Relaxed point defects in Zn4Se3S (R3m)

Each is one defect in a periodic cell, named by the atoms that it adds and removes. Nearby atoms may have rearranged, and its site needn't be the most stable one. Unless it was free, the lattice is the bulk crystal's, which may come from another functional.

One interstitial B atom (BS7Se21Zn28, charge +2, atomic moments summing to 0.5 μB), relaxed in r2SCAN:
57
Lattice="-9.8931 3.4271 0 -1.9786 10.2812 0 -1.9786 -1.1424 -12.9302" pbc="T T T"
Zn -11.78 2.349 -12.906
Zn -9.878 5.75 -12.927
B -6.678 7.581 -11.704
S -5.957 6.123 -10.766
S -7.537 8.964 -10.767
S -7.93 2.268 -10.628
S -3.917 2.265 -10.613
S -9.944 5.714 -10.601
S -11.943 9.109 -10.614
S -3.819 9.19 -10.587
Zn -3.77 0.014 -9.861
Zn -3.918 6.953 -9.862
Zn -9.853 3.492 -9.828
Zn -8.101 6.78 -9.773
Zn -11.884 6.851 -9.837
Zn -5.914 2.895 -9.72
Zn -10.367 10.483 -9.723
Se -9.892 3.423 -7.404
Se -1.981 3.416 -7.425
Se -5.926 3.479 -7.427
Se -7.909 6.865 -7.402
Se -3.949 6.877 -7.431
Se -9.867 10.278 -7.411
Se -5.922 10.3 -7.432
Zn -1.966 1.146 -6.56
Zn -5.897 1.185 -6.583
Zn -7.939 4.578 -6.583
Zn -3.913 4.601 -6.598
Zn -9.905 7.974 -6.59
Zn -5.917 8.022 -6.596
Zn -11.862 11.421 -6.552
Se -7.92 4.56 -4.158
Se -3.972 4.569 -4.166
Se -9.904 7.982 -4.164
Se -7.935 11.428 -4.158
Se -1.977 1.158 -4.109
Se -5.989 7.974 -4.144
Se -11.874 11.406 -4.112
Zn -3.993 9.121 -3.578
Zn -7.912 2.299 -3.309
Zn -3.979 2.292 -3.345
Zn -9.86 5.713 -3.295
Zn -5.939 5.68 -3.328
Zn -1.983 5.671 -3.336
Zn -7.957 9.151 -3.335
Se -3.949 2.35 -0.899
Se -9.869 5.728 -0.859
Se -5.99 5.69 -0.88
Se -1.942 5.664 -0.888
Se -7.972 9.143 -0.885
Se -9.893 12.56 -0.866
Se -3.945 9.152 -0.655
Zn -3.951 6.661 -0.168
Zn -6.093 10.389 -0.166
Zn -5.945 3.408 -0.054
Zn -1.948 3.401 -0.018
Zn -9.917 10.304 -0.016

One interstitial Fe atom (FeS7Se21Zn28, charge +2, atomic moments summing to 3.8 μB), relaxed in r2SCAN:
57
Lattice="-9.8931 3.4271 0 -1.9786 10.2812 0 -1.9786 -1.1424 -12.9302" pbc="T T T"
Zn -5.922 5.665 -12.901
Zn -7.953 9.162 -12.909
S -7.914 2.285 -10.611
S -3.958 2.271 -10.597
S -9.906 5.708 -10.618
S -5.922 5.708 -10.571
S -7.908 9.142 -10.581
S -3.941 9.149 -10.602
S -11.888 9.155 -10.603
Zn -3.934 -0.011 -9.951
Zn -9.88 3.431 -9.965
Zn -7.92 6.844 -9.969
Zn -11.875 6.862 -9.971
Zn -9.897 10.284 -9.964
Zn -5.925 3.414 -9.922
Zn -3.951 6.882 -9.944
Se -5.927 3.412 -7.456
Se -2.018 3.556 -7.5
Se -8.028 6.756 -7.497
Se -9.78 10.245 -7.493
Se -9.912 3.432 -7.443
Se -3.968 6.917 -7.398
Se -5.899 10.246 -7.418
Zn -1.96 1.353 -6.7
Zn -6.15 7.878 -6.673
Zn -11.678 11.361 -6.684
Zn -5.893 1.163 -6.553
Zn -7.882 4.509 -6.559
Zn -4.012 4.587 -6.553
Zn -9.903 7.999 -6.576
Fe -3.959 9.145 -5.766
Se -1.984 1.086 -4.189
Se -9.899 7.997 -4.15
Se -5.902 8.003 -4.18
Se -11.911 11.442 -4.18
Se -3.951 4.535 -4.139
Se -7.906 4.596 -4.148
Se -7.951 11.417 -4.139
Zn -7.907 2.338 -3.291
Zn -4.007 2.255 -3.281
Zn -9.873 5.717 -3.294
Zn -5.898 5.678 -3.278
Zn -1.987 5.675 -3.283
Zn -7.928 9.146 -3.285
Zn -3.951 9.124 -3.06
Se -3.956 2.283 -0.862
Se -9.908 5.711 -0.872
Se -5.931 5.716 -0.858
Se -1.972 5.712 -0.858
Se -7.916 9.128 -0.861
Se -9.893 12.558 -0.87
Se -3.965 9.139 -0.722
Zn -9.846 3.447 -0.001
Zn -5.939 3.425 -0.021
Zn -1.976 3.427 -0.005
Zn -7.914 6.843 -0.024
Zn -9.886 10.28 -0.007

One interstitial Fe atom (FeS7Se21Zn28, charge +4, atomic moments summing to 3.7 μB), relaxed in r2SCAN:
57
Lattice="-9.8931 3.4271 0 -1.9786 10.2812 0 -1.9786 -1.1424 -12.9302" pbc="T T T"
Zn -7.921 2.277 -12.894
Zn -3.99 2.284 -12.883
Zn -9.923 5.708 -12.903
Zn -5.937 5.693 -12.895
Zn -4.003 9.136 -12.889
Zn -11.895 9.162 -12.887
Zn -7.943 9.161 -12.89
S -7.928 2.287 -10.594
S -3.964 2.296 -10.584
S -9.904 5.725 -10.585
S -5.935 5.715 -10.579
S -11.891 9.154 -10.592
S -7.918 9.152 -10.574
S -3.968 9.159 -10.59
Zn -7.915 6.861 -10.149
Zn -3.951 0.018 -9.916
Zn -9.895 3.425 -9.936
Zn -5.948 3.409 -9.932
Zn -11.889 6.877 -9.931
Zn -3.955 6.885 -9.93
Zn -9.915 10.287 -9.942
Se -9.939 3.434 -7.469
Se -5.916 3.423 -7.465
Se -2.017 3.42 -7.466
Se -3.951 6.842 -7.462
Se -9.898 10.327 -7.474
Se -5.957 10.326 -7.454
Se -7.933 6.868 -7.371
Zn -7.922 4.431 -6.706
Zn -10.04 8.088 -6.705
Zn -5.819 8.083 -6.699
Zn -11.885 11.434 -6.668
Zn -5.955 1.152 -6.622
Zn -1.99 1.155 -6.63
Zn -3.969 4.575 -6.624
Fe -7.933 6.866 -4.971
Se -2.029 1.148 -4.181
Se -3.947 4.54 -4.177
Se -7.929 4.595 -4.157
Se -9.894 8.011 -4.157
Se -5.958 8.001 -4.15
Se -11.887 11.424 -4.205
Se -7.907 11.472 -4.175
Zn -3.964 2.285 -3.237
Zn -10.029 5.663 -3.2
Zn -5.828 5.651 -3.199
Zn -2.169 5.81 -3.203
Zn -7.921 9.287 -3.193
Zn -3.788 9.25 -3.203
Zn -9.904 12.367 -3.208
Se -3.963 2.291 -0.838
Se -9.916 5.714 -0.824
Se -5.946 5.718 -0.821
Se -1.969 5.708 -0.83
Se -7.93 9.147 -0.815
Se -3.992 9.131 -0.832
Se -9.911 12.597 -0.835

One interstitial Fe atom (FeS7Se21Zn28, atomic moments summing to 2 μB), relaxed in r2SCAN:
57
Lattice="-9.8931 3.4271 0 -1.9786 10.2812 0 -1.9786 -1.1424 -12.9302" pbc="T T T"
Zn -2.035 -1.104 -12.897
Zn -7.93 2.288 -12.918
Zn -3.984 2.309 -12.92
Zn -6.003 5.742 -12.91
Zn -7.909 9.149 -12.926
S -11.411 8.876 -10.734
S -7.932 2.261 -10.585
S -4.021 2.377 -10.586
S -9.922 5.632 -10.611
S -6.124 5.719 -10.598
S -7.838 9.14 -10.586
S -4.022 9.283 -10.582
Zn -3.32 6.484 -10.106
Zn -3.966 0.132 -9.873
Zn -9.9 3.388 -9.859
Zn -6.01 3.485 -9.859
Zn -11.856 6.7 -9.86
Zn -8.047 6.835 -9.876
Zn -9.723 10.315 -9.85
Fe -5.184 7.56 -9.646
Se -4.021 6.894 -7.454
Se -9.949 3.458 -7.409
Se -5.992 3.463 -7.41
Se -2.044 3.458 -7.426
Se -7.987 6.881 -7.42
Se -9.945 10.313 -7.417
Se -6.006 10.335 -7.411
Zn -2.029 1.179 -6.567
Zn -7.967 4.593 -6.566
Zn -4.022 4.626 -6.576
Zn -9.953 8.028 -6.582
Zn -5.984 8.029 -6.6
Zn -11.943 11.453 -6.579
Zn -6.003 1.187 -6.547
Se -5.959 8.005 -4.157
Se -2.019 1.168 -4.125
Se -7.965 4.581 -4.123
Se -3.994 4.593 -4.128
Se -9.946 8.031 -4.136
Se -11.906 11.441 -4.131
Se -7.961 11.453 -4.109
Zn -7.959 2.305 -3.255
Zn -3.991 2.312 -3.283
Zn -9.929 5.745 -3.291
Zn -5.977 5.723 -3.304
Zn -2.024 5.742 -3.264
Zn -7.927 9.142 -3.342
Zn -3.987 9.158 -3.302
Se -9.929 5.742 -0.851
Se -5.963 5.702 -0.867
Se -7.87 9.111 -0.912
Se -3.977 9.151 -0.859
Se -3.981 2.295 -0.836
Se -2.019 5.744 -0.811
Se -9.934 12.58 -0.8
Zn -9.843 10.248 -0.112
Zn -7.924 6.845 -0.01

One interstitial Fe atom (FeS7Se21Zn28, charge -2, atomic moments summing to 2 μB), loosely relaxed in r2SCAN:
57
Lattice="-9.8931 3.4271 0 -1.9786 10.2812 0 -1.9786 -1.1424 -12.9302" pbc="T T T"
Zn -7.905 2.332 -12.919
Zn -5.93 5.71 -12.91
Zn -9.895 5.773 -12.906
Zn -11.897 9.161 -12.918
Zn -3.934 2.329 -12.848
S -1.728 -0.882 -10.684
S -5.941 5.32 -10.677
S -8.155 9.452 -10.718
S -3.852 2.151 -10.593
S -7.94 2.329 -10.606
S -9.88 5.932 -10.592
S -12.002 9.198 -10.607
Zn -5.8 3.168 -9.986
Zn -3.962 7.138 -10.007
Zn -7.989 7.229 -9.997
Zn -9.762 3.668 -9.946
Zn -11.989 6.9 -9.946
Zn -10.098 10.386 -9.946
Zn -5.937 8.92 -9.595
Fe -5.995 6.615 -8.911
Se -9.906 3.43 -7.454
Se -5.934 3.407 -7.454
Se -1.967 3.432 -7.461
Se -9.894 10.308 -7.462
Se -5.919 10.353 -7.424
Se -7.931 6.746 -7.271
Se -3.923 6.76 -7.326
Zn -9.892 8.021 -6.66
Zn -5.914 8.057 -6.674
Zn -5.911 1.147 -6.602
Zn -1.971 1.164 -6.596
Zn -3.944 4.489 -6.552
Zn -11.871 11.436 -6.603
Zn -7.923 4.47 -6.525
Se -9.901 8.026 -4.192
Se -5.916 8.017 -4.152
Se -1.959 1.146 -4.129
Se -7.903 4.543 -4.089
Se -3.97 4.561 -4.115
Se -11.879 11.444 -4.131
Se -7.915 11.422 -4.146
Zn -3.95 2.282 -3.302
Zn -5.933 5.746 -3.299
Zn -1.974 5.718 -3.315
Zn -9.875 5.752 -3.324
Zn -7.907 9.126 -3.325
Zn -9.876 12.543 -3.265
Zn -3.961 9.146 -3.229
Se -3.944 2.373 -0.889
Se -1.979 5.728 -0.891
Se -9.887 5.791 -0.902
Se -5.961 5.759 -0.868
Se -7.94 9.182 -0.893
Se -3.96 9.186 -0.775
Se -9.881 12.588 -0.848
Zn -9.851 3.53 -0.003
Zn -5.983 10.38 -0.038

One interstitial Fe atom (FeS7Se21Zn28, charge -1, atomic moments summing to 2.8 μB), relaxed in r2SCAN:
57
Lattice="-9.8931 3.4271 0 -1.9786 10.2812 0 -1.9786 -1.1424 -12.9302" pbc="T T T"
Zn -3.935 2.328 -12.855
Zn -9.897 5.771 -12.926
S -5.957 5.382 -10.707
S -8.1 9.335 -10.684
S -3.756 9.332 -10.685
S -3.871 2.178 -10.595
S -7.925 2.304 -10.614
S -9.89 5.869 -10.602
S -11.97 9.19 -10.616
Zn -5.812 3.198 -9.988
Zn -9.782 3.6 -9.953
Zn -8.01 7.125 -9.98
Zn -3.923 7.094 -10.007
Zn -11.983 6.894 -9.95
Zn -10.04 10.352 -9.95
Zn -5.929 8.913 -9.542
Fe -5.963 6.557 -8.779
Se -9.907 3.444 -7.469
Se -5.939 3.436 -7.471
Se -1.967 3.437 -7.467
Se -9.892 10.33 -7.467
Se -5.925 10.355 -7.438
Se -7.977 6.801 -7.305
Se -3.893 6.792 -7.332
Zn -5.912 1.165 -6.604
Zn -1.97 1.167 -6.599
Zn -3.939 4.493 -6.556
Zn -9.955 8.075 -6.602
Zn -5.913 8.097 -6.595
Zn -11.827 11.484 -6.57
Zn -7.934 4.497 -6.547
Se -9.9 8.034 -4.166
Se -7.913 11.441 -4.155
Se -1.972 1.156 -4.143
Se -7.917 4.561 -4.117
Se -3.965 4.574 -4.126
Se -5.928 8.014 -4.132
Se -11.884 11.452 -4.128
Zn -7.901 2.28 -3.282
Zn -3.95 2.296 -3.297
Zn -9.891 5.748 -3.321
Zn -5.939 5.728 -3.304
Zn -1.979 5.729 -3.308
Zn -7.911 9.156 -3.314
Zn -3.964 9.163 -3.251
Se -3.94 2.359 -0.878
Se -5.965 5.749 -0.877
Se -1.978 5.729 -0.886
Se -9.889 5.787 -0.9
Se -7.935 9.188 -0.883
Se -9.877 12.596 -0.864
Se -3.958 9.191 -0.801
Zn -9.852 3.521 -0.03
Zn -5.921 3.466 -0.001
Zn -3.958 6.864 -0.045
Zn -9.917 10.315 -0.007
Zn -5.966 10.366 -0.034

One interstitial Fe atom (FeS7Se21Zn28, charge +1, atomic moments summing to 2.9 μB), relaxed in r2SCAN:
57
Lattice="-9.8931 3.4271 0 -1.9786 10.2812 0 -1.9786 -1.1424 -12.9302" pbc="T T T"
Zn -3.953 2.284 -12.926
Zn -5.93 5.684 -12.919
Zn -7.918 9.149 -12.924
S -7.912 2.279 -10.606
S -3.957 2.274 -10.591
S -9.903 5.716 -10.624
S -5.924 5.707 -10.587
S -11.878 9.147 -10.605
S -7.905 9.14 -10.593
S -3.944 9.145 -10.606
Zn -9.88 3.435 -9.956
Zn -7.913 6.845 -9.96
Zn -3.933 -0.013 -9.915
Zn -5.928 3.418 -9.911
Zn -11.871 6.858 -9.946
Zn -3.947 6.872 -9.925
Zn -9.89 10.276 -9.936
Se -9.896 3.424 -7.473
Se -5.918 3.415 -7.451
Se -2.014 3.502 -7.481
Se -8.024 6.765 -7.497
Se -9.824 10.26 -7.47
Se -3.974 6.889 -7.433
Se -5.911 10.236 -7.422
Zn -6.125 7.865 -6.671
Zn -5.894 1.146 -6.571
Zn -1.938 1.299 -6.629
Zn -7.893 4.506 -6.577
Zn -3.987 4.598 -6.568
Zn -9.914 8.001 -6.583
Zn -11.741 11.376 -6.627
Fe -3.99 9.157 -5.823
Se -9.89 7.996 -4.153
Se -5.935 8.005 -4.188
Se -1.986 1.164 -4.139
Se -7.91 4.579 -4.149
Se -3.958 4.565 -4.139
Se -11.867 11.408 -4.143
Se -7.931 11.423 -4.141
Zn -7.906 2.309 -3.286
Zn -3.993 2.284 -3.276
Zn -9.87 5.721 -3.286
Zn -5.917 5.71 -3.295
Zn -1.974 5.678 -3.28
Zn -7.922 9.148 -3.288
Zn -3.937 9.151 -3.198
Se -9.902 5.709 -0.854
Se -5.934 5.715 -0.861
Se -7.91 9.139 -0.853
Se -9.901 12.568 -0.853
Se -3.959 2.288 -0.845
Se -1.975 5.71 -0.845
Se -3.967 9.127 -0.814
Zn -9.889 3.432 -0.006
Zn -5.94 3.428 -0.009
Zn -7.911 6.85 -0.024
Zn -9.885 10.284 -0.004

One interstitial Fe atom (FeS7Se21Zn28, charge +3, atomic moments summing to 4.5 μB), relaxed in r2SCAN:
57
Lattice="-9.8931 3.4271 0 -1.9786 10.2812 0 -1.9786 -1.1424 -12.9302" pbc="T T T"
Zn -7.903 2.269 -12.914
Zn -3.978 2.271 -12.903
Zn -9.898 5.707 -12.923
Zn -5.92 5.681 -12.911
Zn -3.974 9.134 -12.91
Zn -11.87 9.155 -12.919
Zn -7.905 9.152 -12.919
S -7.914 2.277 -10.602
S -3.952 2.284 -10.592
S -9.899 5.714 -10.592
S -5.927 5.706 -10.583
S -11.881 9.146 -10.608
S -7.909 9.139 -10.586
S -3.954 9.151 -10.599
Zn -7.908 6.848 -10.171
Zn -3.936 0.008 -9.925
Zn -9.874 3.417 -9.94
Zn -5.932 3.402 -9.941
Zn -11.88 6.873 -9.936
Zn -3.942 6.879 -9.939
Zn -9.903 10.28 -9.948
Se -9.92 3.416 -7.471
Se -5.9 3.413 -7.473
Se -2.007 3.407 -7.469
Se -3.937 6.833 -7.469
Se -9.885 10.309 -7.479
Se -5.94 10.314 -7.459
Se -7.919 6.851 -7.376
Zn -7.902 4.415 -6.703
Zn -10.025 8.07 -6.704
Zn -5.806 8.072 -6.701
Zn -11.866 11.42 -6.663
Zn -5.937 1.142 -6.627
Zn -1.969 1.141 -6.628
Zn -3.952 4.569 -6.623
Fe -7.92 6.853 -4.974
Se -2.015 1.129 -4.177
Se -3.935 4.533 -4.173
Se -7.918 4.587 -4.158
Se -9.88 7.995 -4.158
Se -5.954 7.987 -4.152
Se -11.871 11.413 -4.197
Se -7.894 11.463 -4.175
Zn -3.946 2.278 -3.228
Zn -5.817 5.64 -3.192
Zn -10.02 5.651 -3.187
Zn -2.161 5.805 -3.189
Zn -3.773 9.238 -3.192
Zn -7.913 9.278 -3.186
Zn -9.886 12.358 -3.195
Se -3.962 2.279 -0.833
Se -9.909 5.71 -0.816
Se -5.939 5.706 -0.818
Se -1.965 5.697 -0.827
Se -7.917 9.141 -0.813
Se -3.972 9.113 -0.826
Se -9.903 12.585 -0.833

One interstitial F atom (FS7Se21Zn28, charge +1), loosely relaxed in r2SCAN:
57
Lattice="-9.8931 3.4271 0 -1.9786 10.2812 0 -1.9786 -1.1424 -12.9302" pbc="T T T"
Zn -3.961 2.236 -12.901
Zn -5.932 5.703 -12.885
Zn -11.83 9.131 -12.927
Zn -13.829 12.524 -12.912
S -7.891 2.312 -10.662
S -3.939 2.282 -10.585
S -9.873 5.722 -10.606
S -5.919 5.727 -10.574
S -11.849 9.137 -10.611
S -7.884 9.131 -10.636
S -3.934 9.13 -10.599
Zn -9.853 10.315 -10.019
Zn -3.934 -0.01 -9.914
Zn -9.863 3.431 -9.939
Zn -5.918 3.436 -9.92
Zn -11.848 6.851 -9.913
Zn -7.899 6.86 -9.887
Zn -3.924 6.854 -9.904
Se -9.837 10.42 -7.58
Se -9.861 3.452 -7.48
Se -5.91 3.491 -7.469
Se -5.895 10.297 -7.46
Se -1.954 3.435 -7.445
Se -7.929 6.894 -7.42
Se -3.943 6.877 -7.442
Zn -9.907 8.152 -6.834
Zn -5.864 1.204 -6.661
Zn -11.838 11.449 -6.684
Zn -1.92 1.142 -6.631
Zn -7.905 4.591 -6.615
Zn -3.917 4.596 -6.63
Zn -5.923 8.02 -6.62
Se -10.018 8.663 -4.335
Se -1.933 1.017 -4.169
Se -7.835 4.411 -4.171
Se -3.963 4.529 -4.168
F -9.343 6.867 -4.203
Se -5.974 7.93 -4.165
Se -11.745 11.302 -4.21
Se -7.785 11.506 -4.208
Zn -3.83 2.27 -3.278
Zn -5.949 5.647 -3.294
Zn -3.962 9.001 -3.319
Zn -7.797 9.295 -3.291
Zn -9.791 12.466 -3.276
Zn -9.827 5.21 -3.135
Zn -2.191 5.685 -3.115
Se -3.924 2.245 -0.865
Se -5.903 5.706 -0.874
Se -7.907 9.113 -0.88
Se -3.922 9.095 -0.887
Se -9.866 12.546 -0.855
Se -9.874 5.689 -0.811
Se -1.972 5.683 -0.759
Zn -5.896 3.42 -0.05
Zn -7.862 6.837 -0.001
Zn -5.9 10.233 -0.033

One interstitial F atom (FS7Se21Zn28, atomic moments summing to 0.7 μB), relaxed in r2SCAN:
57
Lattice="-9.8931 3.4271 0 -1.9786 10.2812 0 -1.9786 -1.1424 -12.9302" pbc="T T T"
Zn -5.939 5.7 -12.915
Zn -11.839 9.115 -12.926
S -7.894 2.307 -10.648
S -3.93 2.28 -10.601
S -9.877 5.716 -10.614
S -5.915 5.722 -10.593
S -11.849 9.136 -10.607
S -7.891 9.137 -10.614
S -3.927 9.137 -10.609
Zn -9.859 10.315 -9.967
Zn -3.93 -0.01 -9.905
Zn -9.859 3.434 -9.912
Zn -5.909 3.432 -9.919
Zn -11.845 6.851 -9.899
Zn -7.896 6.853 -9.886
Zn -3.925 6.855 -9.899
Se -9.869 3.455 -7.457
Se -5.9 3.474 -7.473
Se -5.905 10.291 -7.452
Se -9.862 10.382 -7.54
Se -1.942 3.439 -7.442
Se -7.91 6.862 -7.438
Se -3.937 6.875 -7.443
Zn -9.872 8.095 -6.695
Zn -5.894 1.187 -6.63
Zn -1.938 1.155 -6.598
Zn -7.893 4.573 -6.566
Zn -3.913 4.589 -6.618
Zn -5.927 8.004 -6.608
Zn -11.842 11.455 -6.614
F -9.094 6.648 -4.417
Se -10.004 8.735 -4.341
Se -1.952 1.136 -4.153
Se -7.75 4.267 -4.153
Se -3.951 4.578 -4.163
Se -5.966 7.927 -4.159
Se -7.753 11.428 -4.182
Se -11.918 11.496 -4.156
Zn -3.875 2.332 -3.281
Zn -5.965 5.643 -3.315
Zn -4.042 9.14 -3.313
Zn -7.858 9.167 -3.313
Zn -9.794 12.339 -3.286
Zn -9.742 5.276 -3.246
Zn -2.149 5.815 -3.211
Se -3.936 2.269 -0.854
Se -9.874 5.687 -0.872
Se -5.921 5.701 -0.878
Se -7.902 9.113 -0.871
Se -3.955 9.117 -0.869
Se -9.877 12.529 -0.853
Se -1.979 5.698 -0.811
Zn -5.923 3.418 -0.04
Zn -1.959 3.397 -0.001
Zn -7.89 6.832 -0.013
Zn -5.917 10.257 -0.009
Zn -11.861 13.682 -0.005

One interstitial F atom (FS16Se48Zn64, charge -1), relaxed in r2SCAN:
129
Lattice="-15.8289 0 0 -7.9145 -13.7082 0 -7.9145 4.5694 12.9302" pbc="T T T"
Zn -17.805 -10.279 -0.001
Zn -5.939 -10.278 -0.001
Zn -11.872 -0.002 -0.001
Zn -5.791 -3.341 0.079
Zn -2.126 -3.342 0.078
Zn -3.958 -0.171 0.084
F -3.956 -2.283 0.842
S -21.761 -10.287 2.335
S -17.807 -10.287 2.335
S -13.85 -10.264 2.326
S -9.884 -10.262 2.326
S -19.787 -6.854 2.331
S -15.812 -6.877 2.326
S -11.871 -6.86 2.328
S -7.931 -6.873 2.325
S -13.831 -3.443 2.326
S -9.913 -3.44 2.325
S -15.832 -0.005 2.332
S -11.872 -0.007 2.335
S -7.912 -0.005 2.332
S -17.699 -3.493 2.408
S -6.043 -3.491 2.408
S -3.957 0.12 2.413
Zn -3.953 -2.289 2.896
Zn -21.776 -12.578 3.03
Zn -17.796 -12.577 3.03
Zn -13.855 -12.529 3.048
Zn -9.888 -12.529 3.048
Zn -19.784 -9.125 3.028
Zn -15.821 -9.145 3.024
Zn -11.865 -9.138 3.025
Zn -7.911 -9.139 3.025
Zn -17.776 -5.737 3.047
Zn -13.847 -5.722 3.024
Zn -9.896 -5.718 3.023
Zn -5.967 -5.735 3.047
Zn -15.794 -2.301 3.047
Zn -11.873 -2.298 3.022
Zn -7.949 -2.3 3.046
Se -19.787 -2.286 5.421
Se -23.744 -9.14 5.488
Se -19.787 -9.141 5.488
Se -15.829 -9.141 5.487
Se -11.871 -9.14 5.484
Se -21.766 -5.717 5.502
Se -17.808 -5.718 5.501
Se -13.851 -5.713 5.484
Se -9.893 -5.712 5.483
Se -15.825 -2.284 5.502
Se -11.873 -2.286 5.486
Se -7.921 -2.284 5.501
Se -17.803 1.144 5.503
Se -13.85 1.142 5.489
Se -9.895 1.141 5.488
Se -5.94 1.144 5.502
Zn -23.746 -11.425 6.342
Zn -19.787 -11.422 6.342
Zn -15.828 -11.426 6.341
Zn -11.872 -11.424 6.336
Zn -21.764 -7.993 6.341
Zn -17.809 -7.993 6.339
Zn -13.851 -7.996 6.333
Zn -9.893 -7.995 6.333
Zn -15.831 -4.568 6.335
Zn -11.872 -4.569 6.333
Zn -7.914 -4.568 6.336
Zn -19.787 -4.542 6.323
Zn -17.831 -1.155 6.321
Zn -5.914 -1.155 6.317
Zn -13.854 -1.142 6.341
Zn -9.891 -1.142 6.34
Se -25.721 -7.999 8.78
Se -21.757 -7.982 8.778
Se -17.815 -7.982 8.777
Se -13.851 -7.999 8.781
Se -23.741 -4.57 8.782
Se -19.786 -4.576 8.777
Se -15.833 -4.569 8.78
Se -11.873 -4.569 8.78
Se -21.763 -1.145 8.771
Se -17.806 -1.143 8.774
Se -13.869 -1.145 8.778
Se -9.876 -1.146 8.778
Se -19.787 2.28 8.78
Se -15.839 2.269 8.78
Se -11.873 2.284 8.784
Se -7.906 2.269 8.778
Zn -25.724 -10.285 9.627
Zn -21.783 -10.27 9.603
Zn -17.792 -10.271 9.602
Zn -13.851 -10.286 9.627
Zn -23.74 -6.851 9.627
Zn -15.833 -6.85 9.626
Zn -11.872 -6.853 9.625
Zn -21.755 -3.423 9.625
Zn -17.818 -3.421 9.625
Zn -13.857 -3.425 9.627
Zn -9.89 -3.425 9.627
Zn -19.786 -0.01 9.625
Zn -11.873 -0.019 9.602
Zn -19.785 -6.846 9.682
Zn -15.839 -0.004 9.68
Zn -7.903 -0.008 9.677
Se -11.873 -0.082 12.016
Se -13.922 3.468 12.017
Se -9.824 3.467 12.016
Se -27.701 -6.855 12.071
Se -19.786 -6.926 12.114
Se -23.744 -6.84 12.071
Se -15.828 -6.84 12.072
Se -25.711 -3.437 12.072
Se -21.763 -3.431 12.069
Se -17.81 -3.43 12.069
Se -13.864 -3.437 12.072
Se -23.801 0.031 12.109
Se -19.786 -0.004 12.069
Se -15.771 0.033 12.11
Se -21.751 3.419 12.073
Se -17.822 3.418 12.072
Zn -31.633 -9.124 12.921
Zn -23.77 -9.123 12.921
Zn -21.736 -5.724 12.916
Zn -17.836 -5.723 12.917
Zn -27.702 -2.313 12.921
Zn -23.738 -2.257 12.916
Zn -19.787 -2.286 12.922
Zn -15.836 -2.254 12.915
Zn -21.788 1.123 12.916
Zn -17.784 1.124 12.916
